Relaxed point defects in BaBi2O6 (P-31m)

Each is one defect in a periodic cell, named by the atoms that it adds and removes. Nearby atoms may have rearranged, and its site needn't be the most stable one. Unless it was free, the lattice is the bulk crystal's, which may come from another functional.

O in place of one Ba atom (Ba5Bi12O37, charge -3, atomic moments summing to 0.8 μB), loosely relaxed in r2SCAN+rVV10:
54
Lattice="8.3888 4.8433 0 0 9.6866 0 0 0 11.4407" pbc="T T T"
O 7.74 9.688 1.607
O 7.263 12.663 1.595
O 1.753 3.102 1.74
O 4.782 4.87 1.736
O 1.766 6.628 1.702
O 7.252 6.772 1.672
O 4.514 7.862 1.677
O 2.113 9.693 1.655
O 4.507 11.51 1.652
Bi 2.759 1.608 2.839
Bi 5.577 3.235 2.818
Bi 2.77 8.097 2.848
Bi 8.353 11.33 2.792
Bi 5.572 6.478 2.894
Bi 8.35 8.086 2.87
O 6.296 4.84 4.017
O 0.607 4.884 4.033
O 1.026 7.851 4.023
O 6.632 11.529 4.021
O 1.037 1.862 4.073
O 3.871 2.96 4.054
O 3.825 6.704 4.067
O 6.602 7.91 4.082
O 3.432 9.697 4.087
Ba 2.738 4.797 5.721
Ba 0.016 9.617 5.76
Ba 5.594 9.814 5.808
O 4.926 4.886 7.139
O 7.375 6.748 7.168
O 7.909 9.636 7.164
O 7.337 12.546 7.229
O 1.811 2.924 7.315
O 1.781 6.714 7.278
O 4.501 7.931 7.365
O 2.146 9.679 7.394
O 4.522 11.541 7.492
Bi 0.041 3.188 8.447
Bi 5.589 6.477 8.402
Bi 0.022 6.406 8.456
Bi 2.769 8.051 8.601
Bi 2.779 11.271 8.664
Bi 5.632 12.92 8.668
O 0.816 4.787 9.589
O 6.651 8.012 9.564
O 6.695 11.21 9.622
O 0.951 1.761 9.679
O 1.032 7.753 9.727
O 3.843 6.645 9.751
O 3.486 9.626 9.796
O 3.754 2.906 9.928
O 6.497 5.062 10.72
O 7.585 5.06 11.307
Ba 2.718 4.859 11.382
Ba 5.594 9.646 11.378

O in place of one Bi atom (Ba6Bi11O37, charge +1, atomic moments summing to 1.7 μB), loosely relaxed in r2SCAN+rVV10:
54
Lattice="8.3888 4.8433 0 0 9.6866 0 0 0 11.4407" pbc="T T T"
Ba 5.567 9.809 0.022
O 7.959 9.725 1.193
O 1.759 7.017 1.351
O 7.196 12.702 1.507
O 4.843 4.773 1.653
O 4.561 7.909 1.765
O 4.216 11.608 1.779
O 7.387 6.836 1.906
O 1.924 9.882 1.943
O 1.971 3.836 2.373
Bi 0.011 6.363 2.433
Bi 5.384 6.336 2.87
O 7.778 7.724 2.872
Bi 2.71 8.129 2.859
Bi 5.6 12.808 2.857
Bi 2.721 1.671 3.274
O 1.534 4.625 3.316
O 6.82 7.819 3.843
O 6.719 11.24 3.761
O 0.971 7.534 3.93
O 6.331 4.828 3.967
O 3.749 6.647 4.075
O 3.403 9.568 4.212
O 4.16 2.855 4.363
O 1.217 2.025 4.517
Ba 0.099 9.602 5.698
Ba 2.726 4.722 5.817
Ba 5.562 9.856 5.771
O 1.708 6.759 7.259
O 7.783 9.642 7.266
O 7.238 12.641 7.288
O 4.876 4.832 7.421
O 7.351 6.618 7.399
O 4.557 7.867 7.368
O 2.139 9.724 7.419
O 1.755 2.986 7.489
O 4.488 11.532 7.473
Bi 2.798 8.067 8.537
Bi 8.372 11.3 8.462
Bi 5.592 3.237 8.616
Bi 5.594 6.456 8.576
Bi 8.364 8.054 8.578
Bi 2.783 11.289 8.695
O 0.668 4.87 9.664
O 3.83 6.656 9.734
O 1.041 7.816 9.682
O 6.689 11.514 9.734
O 6.295 4.857 9.789
O 6.611 7.898 9.756
O 1.055 1.916 9.893
O 3.914 2.941 9.895
O 3.382 9.634 9.865
Ba 2.671 4.847 11.336
Ba 0.136 9.584 11.384

O in place of one Bi atom (Ba6Bi11O37, charge +3), loosely relaxed in r2SCAN+rVV10:
54
Lattice="8.3888 4.8433 0 0 9.6866 0 0 0 11.4407" pbc="T T T"
O 1.755 2.517 1.174
O 7.326 7.286 1.534
O 4.77 11.44 1.514
O 5.241 4.989 1.557
O 2.207 9.395 1.594
O 7.867 9.434 1.558
O 7.525 12.622 1.698
O 4.606 7.944 1.91
O 8.237 8.183 1.942
O 1.892 6.29 2.107
Bi 2.943 11.221 2.467
Bi 5.67 12.937 2.717
Bi 5.657 6.495 2.975
Bi 8.381 11.241 3
Bi 2.793 8.026 3.062
O 3.746 3.14 3.652
O 6.372 4.831 4.024
O 6.555 11.47 4.003
O 3.129 9.895 4.1
O 8.339 8.109 4.237
O 4.088 6.892 4.33
O 1.077 7.664 4.277
O 0.058 4.581 4.529
O 7.085 7.629 4.492
Ba 2.915 4.815 5.8
Ba 5.404 9.677 5.824
Ba 0.024 9.646 5.883
O 1.67 2.912 7.216
O 7.259 6.688 7.327
O 2.253 9.629 7.284
O 4.514 11.595 7.32
O 4.943 4.817 7.418
O 1.731 6.633 7.405
O 4.518 7.791 7.423
O 7.642 9.686 7.364
O 7.334 12.688 7.424
Bi 8.377 8.056 8.486
Bi 2.788 11.288 8.493
Bi 5.589 6.423 8.615
Bi 2.78 8.039 8.597
Bi 8.372 11.267 8.595
Bi 5.594 12.879 8.619
O 1.043 1.801 9.632
O 3.819 2.966 9.743
O 0.689 4.783 9.731
O 6.218 4.804 9.835
O 6.754 7.718 9.806
O 1.048 7.809 9.797
O 3.36 9.699 9.763
O 6.627 11.448 9.785
O 3.908 6.763 9.875
Ba 5.479 9.502 11.238
Ba 0.055 0.086 11.338
Ba 2.829 4.822 11.37

O in place of one Bi atom (Ba6Bi11O37, charge -1), loosely relaxed in r2SCAN+rVV10:
54
Lattice="8.3888 4.8433 0 0 9.6866 0 0 0 11.4407" pbc="T T T"
Ba 2.889 4.803 0.094
Ba 5.565 9.785 0.09
Ba 8.3 14.456 0.094
O 1.318 2.881 1.472
O 5.338 4.996 1.467
O 7.449 7.106 1.491
O 8.023 9.373 1.469
O 4.182 11.795 1.465
O 7.246 12.238 1.46
O 1.71 6.646 1.662
O 4.576 7.844 1.676
O 2.105 9.713 1.661
O 8.381 8.061 2.042
Bi 5.587 12.904 2.688
Bi 2.792 8.066 2.836
Bi 2.684 1.644 2.96
Bi 0.012 6.346 2.957
Bi 5.659 6.515 2.975
O 3.862 3.187 3.873
O 6.41 4.722 3.887
O 3.743 6.519 3.934
O 0.966 8.011 3.92
O 3.636 9.67 3.938
O 6.478 11.436 3.882
O 1.292 1.937 4.325
O 0.455 4.997 4.324
O 6.613 7.554 4.354
Ba 2.612 4.677 5.67
Ba 8.333 5.072 5.665
Ba 5.81 9.603 5.664
O 4.912 4.866 7.365
O 1.749 6.641 7.439
O 4.541 7.881 7.441
O 2.072 9.674 7.443
O 4.492 11.508 7.364
O 7.345 12.668 7.364
O 1.682 2.989 7.509
O 7.329 6.716 7.516
O 7.735 9.646 7.512
Bi 5.587 12.91 8.517
Bi 0.004 6.461 8.622
Bi 5.563 6.457 8.625
Bi 2.789 8.063 8.605
Bi 2.786 11.278 8.622
Bi 8.382 8.064 8.768
O 3.878 2.992 9.771
O 6.235 4.814 9.776
O 3.817 6.65 9.812
O 1.046 7.878 9.808
O 3.495 9.667 9.808
O 6.634 11.544 9.773
O 1.077 1.792 9.895
O 0.685 4.878 9.892
O 6.602 7.835 9.895

O in place of one Bi atom (Ba6Bi11O37, charge -3), loosely relaxed in r2SCAN+rVV10:
54
Lattice="8.3888 4.8433 0 0 9.6866 0 0 0 11.4407" pbc="T T T"
Ba 5.401 9.488 0.089
Ba 2.898 4.696 0.25
Ba 8.366 5.153 0.234
O 1.884 2.409 0.913
O 5.472 4.989 1.482
O 7.186 7.39 1.486
O 2.189 9.407 1.521
O 4.659 11.55 1.476
O 4.432 7.611 1.67
O 7.538 9.687 1.729
O 7.537 12.576 1.769
O 1.776 6.323 2.044
O 8.109 8.359 1.971
Bi 2.73 1.61 2.569
Bi 5.65 12.928 2.704
Bi 2.785 8.009 2.937
Bi 5.713 6.55 3.026
Bi 8.359 11.189 3.183
O 3.69 3.35 3.48
O 3.73 9.718 3.767
O 1.283 1.71 3.945
O 6.215 4.742 4.062
O 1.041 7.973 4.134
O 6.448 11.577 4.088
O 3.885 6.688 4.174
O 6.74 7.466 4.477
O 0.302 5.055 4.667
Ba 2.698 4.68 5.535
Ba 8.349 5.218 5.553
Ba 5.804 9.54 5.599
O 4.51 11.533 7.307
O 1.653 2.99 7.359
O 4.876 4.856 7.395
O 7.257 6.765 7.444
O 2.089 9.653 7.355
O 7.368 12.713 7.438
O 1.733 6.582 7.503
O 4.519 7.878 7.456
O 7.633 9.7 7.562
Bi 2.774 1.606 8.505
Bi 5.586 12.902 8.546
Bi 5.547 6.448 8.63
Bi 2.754 8.063 8.599
Bi 8.371 8.081 8.668
Bi 8.368 11.318 8.7
O 1.026 1.742 9.688
O 3.808 3.029 9.685
O 3.456 9.709 9.727
O 6.248 4.817 9.783
O 1.023 7.927 9.839
O 6.568 11.483 9.803
O 0.709 4.837 9.873
O 3.831 6.711 9.853
O 6.665 7.764 9.885

O in place of one Bi atom (Ba6Bi11O37, charge +2, atomic moments summing to 0.9 μB), loosely relaxed in r2SCAN+rVV10:
54
Lattice="8.3888 4.8433 0 0 9.6866 0 0 0 11.4407" pbc="T T T"
O 1.832 2.525 1.243
O 7.222 7.378 1.392
O 7.693 9.588 1.501
O 5.242 4.967 1.57
O 4.836 11.401 1.603
O 2.162 9.393 1.65
O 4.541 7.9 1.848
O 8.126 8.308 1.813
O 7.555 12.654 1.766
O 1.888 6.274 2.094
Bi 2.969 11.22 2.509
Bi 5.7 12.945 2.775
Bi 5.711 6.533 2.923
Bi 8.384 11.19 3.012
Bi 2.793 7.996 3.056
O 3.794 3.129 3.72
O 6.391 4.862 4.026
O 3.178 9.864 4.11
O 6.603 11.51 4.086
O 0.026 3.223 4.2
O 4.146 6.912 4.312
O 1.118 7.601 4.307
O 7.116 7.634 4.431
O 0.149 4.562 4.484
Ba 2.907 4.856 5.758
Ba 0.013 9.635 5.85
Ba 5.444 9.634 5.791
O 1.68 2.926 7.207
O 7.257 6.666 7.334
O 2.23 9.617 7.28
O 4.531 11.55 7.332
O 4.915 4.806 7.428
O 1.715 6.627 7.411
O 4.506 7.781 7.424
O 7.626 9.687 7.382
O 7.335 12.693 7.437
Bi 8.373 8.051 8.479
Bi 2.774 11.283 8.473
Bi 5.583 6.417 8.622
Bi 2.767 8.027 8.599
Bi 8.363 11.26 8.611
Bi 5.59 12.874 8.621
O 1.032 1.793 9.624
O 3.814 2.947 9.736
O 0.706 4.773 9.721
O 6.227 4.799 9.837
O 6.73 7.749 9.785
O 1.033 7.816 9.803
O 3.32 9.696 9.761
O 6.617 11.446 9.796
O 3.891 6.743 9.875
Ba 5.423 9.501 11.247
Ba 0.07 0.119 11.391
Ba 2.815 4.773 11.412

O in place of one Bi atom (Ba6Bi11O37, charge -2, atomic moments summing to 0.9 μB), loosely relaxed in r2SCAN+rVV10:
54
Lattice="8.3888 4.8433 0 0 9.6866 0 0 0 11.4407" pbc="T T T"
Ba 5.469 9.611 0.073
Ba 2.932 4.785 0.154
Ba 8.323 4.997 0.164
O 1.722 2.645 1.151
O 4.478 11.638 1.444
O 5.398 4.993 1.492
O 7.271 7.249 1.518
O 2.191 9.555 1.543
O 7.749 9.492 1.638
O 7.431 12.433 1.613
O 4.519 7.725 1.693
O 1.77 6.473 1.866
O 8.13 8.192 2.11
Bi 2.69 1.657 2.717
Bi 5.628 12.896 2.688
Bi 2.797 8.063 2.891
Bi 5.656 6.503 3.03
Bi 0.017 6.361 3.078
O 3.774 3.267 3.665
O 3.68 9.725 3.843
O 6.306 4.708 3.993
O 1 8.029 4.011
O 6.475 11.479 3.963
O 1.265 1.821 4.093
O 3.794 6.612 4.084
O 6.657 7.483 4.436
O 0.385 5.054 4.521
Ba 2.674 4.662 5.612
Ba 8.345 5.172 5.602
Ba 5.801 9.57 5.629
O 4.502 11.529 7.319
O 1.655 2.98 7.418
O 4.894 4.86 7.387
O 4.526 7.876 7.444
O 2.085 9.658 7.377
O 7.357 12.695 7.409
O 1.738 6.598 7.484
O 7.288 6.749 7.476
O 7.671 9.675 7.546
Bi 2.78 11.282 8.54
Bi 5.585 12.901 8.536
Bi 5.556 6.456 8.627
Bi 2.766 8.066 8.595
Bi 8.377 8.073 8.717
Bi 8.372 11.312 8.673
O 3.828 3.01 9.715
O 3.475 9.692 9.75
O 1.055 1.757 9.773
O 6.228 4.813 9.787
O 3.831 6.703 9.838
O 1.028 7.914 9.825
O 6.587 11.502 9.795
O 0.699 4.854 9.888
O 6.648 7.777 9.904

Ba in place of one Bi atom (Ba7Bi11O36, charge -3), loosely relaxed in r2SCAN+rVV10:
54
Lattice="8.3888 4.8433 0 0 9.6866 0 0 0 11.4407" pbc="T T T"
Ba 0.058 0.047 0.101
Ba 2.735 4.855 0.097
Ba 5.6 9.627 0.1
O 2.082 2.815 1.436
O 7.693 10.115 1.434
O 6.999 6.426 1.487
O 2.272 9.67 1.536
O 1.696 6.792 1.555
O 4.491 7.745 1.571
O 4.677 4.739 1.813
O 4.731 11.395 1.775
O 7.336 12.951 1.783
Bi 0.004 6.578 2.847
Bi 2.81 8.073 2.778
Bi 2.876 11.245 2.842
Bi 5.505 6.398 2.884
Ba 8.383 8.094 2.868
Bi 5.588 12.908 2.934
O 3.654 6.561 3.95
O 1.041 8.125 3.9
O 3.705 9.583 3.914
O 3.913 2.893 4.149
O 6.705 11.619 4.148
O 1.391 1.594 4.247
O 6.123 4.815 4.179
O 0.725 5.282 4.257
O 6.303 7.638 4.304
Ba 2.797 4.782 5.619
Ba 8.333 4.895 5.614
Ba 5.646 9.703 5.618
O 1.733 3.005 7.387
O 4.917 4.846 7.396
O 1.747 6.666 7.392
O 7.327 6.682 7.4
O 4.541 7.865 7.397
O 2.106 9.682 7.389
O 7.718 9.681 7.391
O 4.532 11.523 7.387
O 7.333 12.698 7.387
Bi 2.796 1.613 8.574
Bi 0.004 3.227 8.579
Bi 5.59 6.458 8.586
Bi 2.799 8.071 8.576
Bi 8.387 11.303 8.574
Bi 5.598 12.915 8.582
O 1.063 1.84 9.764
O 3.853 3.018 9.762
O 0.675 4.843 9.759
O 6.284 4.84 9.771
O 3.855 6.675 9.772
O 6.662 7.846 9.772
O 1.057 7.851 9.764
O 3.476 9.69 9.763
O 6.641 11.503 9.761

Ba in place of one Bi atom (Ba7Bi11O36, charge -2, atomic moments summing to 0.9 μB), loosely relaxed in r2SCAN+rVV10:
54
Lattice="8.3888 4.8433 0 0 9.6866 0 0 0 11.4407" pbc="T T T"
Ba 5.51 9.742 0.038
Ba 2.657 4.746 0.105
Ba 0.18 9.778 0.092
O 7.964 10.115 1.148
O 1.897 6.933 1.432
O 1.753 2.775 1.469
O 2.401 9.699 1.542
O 7.282 12.873 1.611
O 4.544 11.503 1.669
O 4.621 4.726 1.946
O 7.163 6.137 1.862
O 4.814 7.89 1.889
Bi 0.141 6.631 2.614
Bi 2.921 8.127 2.822
Ba 8.054 8.255 2.849
Bi 2.743 1.646 2.861
Bi 5.615 12.783 2.899
Bi 5.519 6.255 3.101
O 1.061 5.252 3.842
O 1.015 8.167 3.774
O 6.765 11.259 3.828
O 3.68 6.631 4.103
O 3.487 9.689 4.062
O 1.269 1.952 4.249
O 3.993 2.758 4.18
O 6.137 4.584 4.283
O 6.408 7.428 4.563
Ba 0.019 0.175 5.608
Ba 2.797 4.643 5.622
Ba 5.51 9.731 5.677
O 1.753 6.672 7.338
O 7.699 9.669 7.32
O 7.293 12.717 7.319
O 1.679 2.961 7.365
O 2.136 9.688 7.375
O 4.493 11.574 7.372
O 4.857 4.882 7.455
O 7.307 6.643 7.48
O 4.562 7.898 7.469
Bi 8.369 11.316 8.486
Bi 2.776 1.625 8.581
Bi 5.59 3.251 8.578
Bi 2.776 8.063 8.577
Bi 8.362 8.087 8.579
Bi 5.568 6.466 8.669
O 0.699 4.88 9.676
O 0.998 7.878 9.701
O 6.628 11.473 9.687
O 1.071 1.911 9.795
O 3.867 2.988 9.786
O 6.287 4.832 9.815
O 3.817 6.696 9.836
O 6.658 7.872 9.835
O 3.401 9.692 9.791

Bi in place of one O atom (Ba6Bi13O35, charge +5), loosely relaxed in r2SCAN+rVV10:
54
Lattice="8.3888 4.8433 0 0 9.6866 0 0 0 11.4407" pbc="T T T"
Bi 2.799 9.86 0.403
O 7.152 7.075 1.415
O 7.182 12.34 1.37
O 0.065 4.801 1.494
O 4.972 4.864 1.451
O 4.172 11.125 1.631
O 1.571 2.19 1.703
O 1.651 7.258 1.675
O 4.275 8.173 1.786
Bi 5.701 3.295 2.68
Bi 5.606 6.515 2.688
Bi 0.01 6.453 2.818
Bi 0.022 3.202 2.877
Bi 2.841 1.745 3.301
Bi 2.807 7.897 3.293
O 6.635 4.9 3.604
O 4.003 3.278 3.93
O 6.568 11.497 3.87
O 3.975 6.42 4.048
O 6.631 7.827 3.969
O 0.533 4.864 4.095
O 1.008 7.692 4.287
O 3.264 9.673 4.3
O 1.14 2.149 4.398
Ba 5.848 9.681 5.831
Ba 2.591 4.788 5.886
Ba 8.256 4.878 5.852
O 4.958 4.857 7.207
O 4.446 11.489 7.325
O 7.285 12.584 7.325
O 7.288 6.776 7.399
O 4.48 7.953 7.418
O 1.651 2.979 7.525
O 1.682 6.666 7.488
O 7.772 9.651 7.538
O 2.075 9.679 7.574
Bi 5.536 3.224 8.45
Bi 5.517 6.461 8.489
Bi 2.798 1.64 8.613
Bi 2.765 8.023 8.63
Bi 8.36 8.018 8.74
Bi 8.343 11.326 8.672
O 6.014 4.828 9.683
O 3.847 3.019 9.752
O 3.832 6.669 9.79
O 6.633 11.7 9.819
O 6.682 7.575 9.911
O 1.094 7.894 9.912
O 1.204 1.728 10.004
O 0.429 4.838 9.994
O 3.687 9.709 9.975
Ba 7.791 4.882 11.316
Ba 2.669 4.866 11.388
Ba 6.298 9.676 11.431

Bi in place of one O atom (Ba6Bi13O35, charge -1), loosely relaxed in r2SCAN+rVV10:
54
Lattice="8.3888 4.8433 0 0 9.6866 0 0 0 11.4407" pbc="T T T"
Ba 7.704 5.285 0.044
Ba 5.96 9.62 0.011
Ba 2.884 4.693 0.07
Bi 2.307 8.445 0.497
O 4.189 7.797 0.667
O 5.225 4.806 1.278
O 4.731 11.461 1.527
O 1.631 3.037 1.65
O 1.842 6.671 1.642
O 7.138 7.156 1.57
O 7.635 12.857 1.613
O 7.807 9.854 1.737
Bi 5.69 12.953 2.604
Bi 5.426 6.56 2.811
Bi 0.12 6.59 2.889
Bi 8.386 8.183 2.927
Bi 2.817 11.273 2.869
O 3.888 3.182 3.737
O 6.343 4.888 3.79
Bi 3.011 8.198 3.773
O 6.69 11.657 3.943
O 0.699 4.988 4.118
O 6.677 7.927 4.102
O 1.069 2.044 4.174
O 0.975 7.912 4.281
O 3.385 9.996 4.782
O 3.906 6.734 4.876
Ba 8.226 4.999 5.621
Ba 2.767 4.546 5.675
Ba 5.868 9.856 5.677
O 5.053 4.772 7.155
O 1.678 6.624 7.392
O 7.357 6.739 7.37
O 4.653 8.065 7.446
O 4.446 11.451 7.368
O 7.358 12.58 7.353
O 1.722 2.955 7.536
O 1.934 9.649 7.527
O 7.738 9.635 7.54
Bi 5.565 6.416 8.397
Bi 2.825 8.012 8.459
Bi 5.576 12.846 8.46
Bi 0 3.174 8.711
Bi 0.013 6.431 8.678
Bi 2.773 11.218 8.677
O 3.761 6.433 9.479
O 6.153 4.794 9.605
O 3.892 2.944 9.748
O 6.662 7.572 9.84
O 6.652 11.583 9.791
O 1.081 1.794 9.922
O 1.241 7.747 9.937
O 3.442 9.55 9.861
O 0.555 4.81 9.956

Bi in place of one Ba atom (Ba5Bi13O36, charge +3), loosely relaxed in r2SCAN+rVV10:
54
Lattice="8.3888 4.8433 0 0 9.6866 0 0 0 11.4407" pbc="T T T"
Bi 8.355 4.844 0.008
Ba 5.559 9.686 0.041
O 1.686 2.967 1.472
O 4.921 4.844 1.491
O 7.434 6.434 1.473
O 1.688 6.719 1.477
O 4.472 7.786 1.511
O 1.839 9.679 1.462
O 7.769 9.682 1.497
O 4.462 11.598 1.497
O 7.437 12.93 1.466
Bi 2.743 1.647 2.696
Bi 0.017 3.22 2.699
Bi 5.546 3.265 2.701
Bi 5.544 6.419 2.713
Bi 0.018 6.46 2.698
Bi 2.745 8.037 2.705
O 6.618 7.871 3.769
O 3.467 9.689 3.771
O 6.615 11.497 3.758
O 1.044 1.851 3.937
O 3.833 2.997 3.927
O 0.671 4.839 3.906
O 6.219 4.84 3.946
O 3.819 6.668 3.922
O 1.043 7.829 3.941
Ba 2.771 4.841 5.724
Ba 8.362 4.845 5.73
Ba 5.551 9.688 5.736
O 7.284 6.707 7.51
O 4.504 7.859 7.535
O 2.117 9.691 7.511
O 7.657 9.692 7.549
O 4.495 11.534 7.531
O 7.286 12.679 7.514
O 1.716 3.034 7.696
O 4.862 4.841 7.691
O 1.713 6.659 7.686
Bi 5.584 6.495 8.749
Bi 2.782 8.111 8.75
Bi 8.312 8.072 8.756
Bi 2.782 11.266 8.759
Bi 8.313 11.31 8.755
Bi 5.587 12.883 8.758
O 0.893 1.609 9.986
O 3.872 2.932 9.963
O 0.56 4.849 9.957
O 6.522 4.852 9.981
O 3.864 6.748 9.951
O 6.641 7.812 9.977
O 0.894 8.088 9.983
O 3.4 9.687 9.972
O 6.642 11.562 9.982
Ba 2.766 4.845 11.414

One interstitial Bi atom (Ba12Bi25O72, charge +3), relaxed in r2SCAN+rVV10:
109
Lattice="11.1851 0 -5.7203 -5.5926 9.6866 -5.7203 5.5926 9.6866 5.7203" pbc="T T T"
Bi 2.797 11.284 -8.584
Bi 8.387 11.301 -8.281
O 6.649 7.893 -7.451
O 6.26 4.838 -7.383
O 3.911 6.734 -7.36
O 9.46 6.677 -7.411
O 1.118 7.721 -7.356
O 1.009 11.478 -7.407
O 3.844 12.694 -7.417
O 6.303 14.512 -7.45
O 9.476 2.974 -7.338
O 9.04 9.61 -7.308
O 3.353 9.672 -7.336
O 6.594 11.58 -7.312
O 9.522 12.719 -7.316
O 9.497 16.479 -7.334
Ba 2.808 4.923 -5.757
Ba 8.37 4.852 -5.723
Ba 0.341 9.49 -5.725
Ba 5.53 9.639 -5.689
Ba 8.378 14.61 -5.689
O 10.561 4.837 -4.117
O 7.335 6.682 -4.058
O 1.692 6.786 -4.108
O 4.514 7.776 -4.088
O 10.1 7.831 -4.072
O 2.259 9.702 -4.088
O 7.695 9.691 -4.056
O 10.127 11.503 -4.055
O 4.528 11.551 -4.071
O 1.702 12.649 -4.119
O 7.34 12.704 -4.059
O 4.919 14.526 -4.061
O 10.537 14.519 -4.072
O 7.275 16.418 -4.085
O 10.07 17.408 -4.089
O 10.177 1.788 -4.04
O 7.336 2.995 -4.037
O 4.89 4.823 -4.005
O -1.046 7.92 -4.039
O -3.467 9.807 -4.04
O -1.167 11.464 -4.041
O -3.754 12.63 -4.038
Bi 11.161 3.241 -2.895
Bi 0.014 6.467 -2.863
Bi 5.624 6.458 -2.862
Bi 11.154 6.46 -2.865
Bi -2.795 8.046 -2.893
Bi 2.824 8.088 -2.863
Bi 8.389 8.095 -2.861
Bi 13.957 8.089 -2.862
Bi 2.813 11.328 -2.865
Bi 8.386 11.301 -2.863
Bi 13.963 11.328 -2.864
Bi 0.021 12.929 -2.897
Bi 5.611 12.906 -2.864
Bi 11.164 12.904 -2.863
Bi 5.578 16.117 -2.861
Bi 11.2 16.115 -2.865
Bi 8.39 17.728 -2.863
Bi -0.023 3.245 -2.836
Bi 5.615 3.24 -2.835
Bi 2.795 17.733 -2.833
O 3.466 0.122 -1.69
O 1.164 1.78 -1.692
O 3.752 2.945 -1.69
O 0.741 4.821 -1.688
O 9.45 6.69 -1.661
O 6.673 7.834 -1.656
O 9.079 9.693 -1.668
O 1.025 11.506 -1.728
O 6.646 11.505 -1.671
O 12.249 11.553 -1.656
O 3.86 12.697 -1.667
O 9.432 12.708 -1.671
O 0.675 14.54 -1.695
O 6.242 14.519 -1.656
O 1.047 17.602 -1.684
O 6.214 4.836 -1.611
O 3.937 6.788 -1.641
O 1.13 7.761 -1.618
O 12.265 7.779 -1.641
O 3.4 9.708 -1.639
O 14.52 9.706 -1.638
O 3.876 16.414 -1.611
Bi 2.796 1.615 -0.004
Ba 8.404 4.853 -0.004
Ba 2.794 5.237 -0.003
Ba 16.439 9.489 -0.004
Ba 11.247 9.639 -0.038
Ba 0.075 9.658 0.032
Ba 5.522 9.659 -0.038
Ba 2.794 14.509 -0.004
O 1.654 6.794 1.632
O 4.463 7.758 1.612
O 7.733 9.608 1.584
O 2.195 9.705 1.633
O 13.426 9.67 1.608
O 10.181 11.575 1.585
O 7.248 12.712 1.579
O 1.72 16.409 1.608
O 4.851 4.823 1.679
O 7.322 6.67 1.688
O 10.127 7.892 1.724
O 4.565 11.503 1.72
O 1.723 12.686 1.653
O 4.917 14.543 1.684
Bi 8.387 11.301 2.553
Bi 5.579 6.466 2.858

Bi in place of one Ba atom (Ba11Bi25O72, charge +1), relaxed in r2SCAN+rVV10:
108
Lattice="11.1851 0 -5.7203 -5.5926 9.6866 -5.7203 5.5926 9.6866 5.7203" pbc="T T T"
O 3.859 12.675 -7.55
O 3.856 6.695 -7.548
O 6.644 7.855 -7.498
O 3.455 9.687 -7.5
O 9.055 9.688 -7.534
O 6.642 11.515 -7.505
O 6.226 4.895 -7.435
O 9.42 6.73 -7.429
O 1.1 7.852 -7.441
O 1.105 11.529 -7.435
O 9.412 12.652 -7.438
O 6.227 14.475 -7.436
O -2.105 9.686 -7.259
O 9.432 3.03 -7.249
O 9.436 16.349 -7.24
Ba 5.582 9.688 -5.77
Ba 2.789 4.85 -5.711
Ba 8.318 4.947 -5.734
Ba 0.107 9.687 -5.733
Ba 11.178 9.687 -5.707
Ba 8.317 14.424 -5.733
Ba 2.79 14.523 -5.712
O 10.185 1.703 -4.217
O -3.613 9.685 -4.199
O 10.192 17.679 -4.208
O 7.293 3.007 -4.119
O 10.518 4.861 -4.122
O 7.298 6.72 -4.055
O -1.051 7.826 -4.114
O 4.515 7.835 -4.06
O 2.16 9.686 -4.055
O 7.727 9.683 -4.065
O -1.05 11.544 -4.115
O 4.513 11.536 -4.062
O 7.291 12.641 -4.065
O 10.517 14.514 -4.121
O 7.296 16.365 -4.12
O 4.916 4.846 -4.04
O 1.729 6.681 -4.035
O 10.118 7.843 -4.035
O 10.116 11.528 -4.037
O 1.723 12.688 -4.04
O 4.919 14.527 -4.045
Bi 8.382 1.601 -2.993
Bi 11.189 3.21 -2.998
Bi -2.813 8.074 -2.984
Bi -2.815 11.299 -2.988
Bi 11.189 16.162 -2.994
Bi 8.382 17.773 -2.993
Bi 5.583 16.146 -2.851
Bi 5.582 3.227 -2.848
Bi 11.179 6.449 -2.844
Bi -0.011 6.455 -2.845
Bi 5.584 6.468 -2.846
Bi 2.796 8.077 -2.844
Bi 8.375 8.075 -2.847
Bi 2.794 11.298 -2.846
Bi 8.373 11.295 -2.85
Bi -0.012 12.919 -2.847
Bi 5.584 12.905 -2.849
Bi 11.177 12.924 -2.847
Bi 2.782 1.599 -2.714
Bi -0.02 3.217 -2.716
Bi 13.986 8.063 -2.694
Bi 13.983 11.311 -2.7
Bi -0.019 16.157 -2.711
Bi 2.782 17.773 -2.714
O 6.246 4.844 -1.652
O 9.446 6.687 -1.651
O 9.44 12.69 -1.657
O 6.25 14.53 -1.657
O 3.864 3.007 -1.583
O 0.653 4.857 -1.58
O 3.879 6.732 -1.629
O 1.059 7.839 -1.648
O 6.656 7.835 -1.632
O 12.229 7.819 -1.564
O 3.44 9.69 -1.627
O 9.004 9.687 -1.636
O 1.059 11.539 -1.649
O 6.654 11.54 -1.633
O 12.229 11.556 -1.567
O 3.873 12.653 -1.638
O 0.653 14.515 -1.58
O 3.867 16.367 -1.584
O 0.958 1.682 -1.51
O 14.828 9.689 -1.478
O 0.965 17.683 -1.502
Ba 2.844 4.948 0.037
Ba 11.051 9.686 0.039
Bi 16.737 9.687 -0.024
Ba 2.843 14.427 0.037
Ba 5.586 9.685 0.067
O 13.272 9.687 1.548
O 1.746 3.026 1.553
O 1.749 16.342 1.561
O 4.935 4.892 1.739
O 1.757 6.723 1.75
O 10.058 7.839 1.732
O 10.063 11.525 1.738
O 1.749 12.642 1.741
O 4.935 14.484 1.738
O 7.307 6.697 1.842
O 4.519 7.861 1.812
O 7.709 9.686 1.793
O 4.516 11.514 1.805
O 7.311 12.679 1.841
O 2.109 9.685 1.88
